Relaxed crystal structures

PtICl (P-1), relaxed in r2SCAN+rVV10:
{"group": "P-1", "cell": {"a": 8.965, "b": 8.352, "c": 8.496, "alpha": 87.85, "beta": 115.46, "gamma": 114.39}, "sites": [["Pt", "2i", 0.3361, 0.0917, 0.1922], ["Pt", "2i", 0.0623, 0.3242, 0.0256], ["Pt", "2i", -0.0503, -0.0215, 0.2711], ["I", "2i", 0.0066, 0.3082, 0.3011], ["I", "2i", 0.2933, 0.0655, 0.4749], ["I", "2i", 0.4113, 0.4261, 0.2199], ["Cl", "2i", 0.2567, 0.7851, 0.1564], ["Cl", "2i", 0.1056, 0.3216, 0.7714], ["Cl", "2i", 0.6391, -0.1061, 0.0727]]}

PtICl (P-1), relaxed in r2SCAN:
{"group": "P-1", "cell": {"a": 9.133, "b": 8.524, "c": 8.635, "alpha": 90.49, "beta": 113.85, "gamma": 111.75}, "sites": [["Pt", "2i", 0.3229, 0.0883, 0.176], ["Pt", "2i", 0.0504, 0.3148, 0.0212], ["Pt", "2i", -0.0389, -0.0065, 0.2742], ["I", "2i", 0.0058, 0.3125, 0.2988], ["I", "2i", 0.293, 0.0783, 0.4614], ["I", "2i", 0.3859, 0.4117, 0.199], ["Cl", "2i", 0.2562, 0.7917, 0.1452], ["Cl", "2i", 0.0847, 0.2981, 0.7656], ["Cl", "2i", 0.662, -0.0879, 0.0897]]}
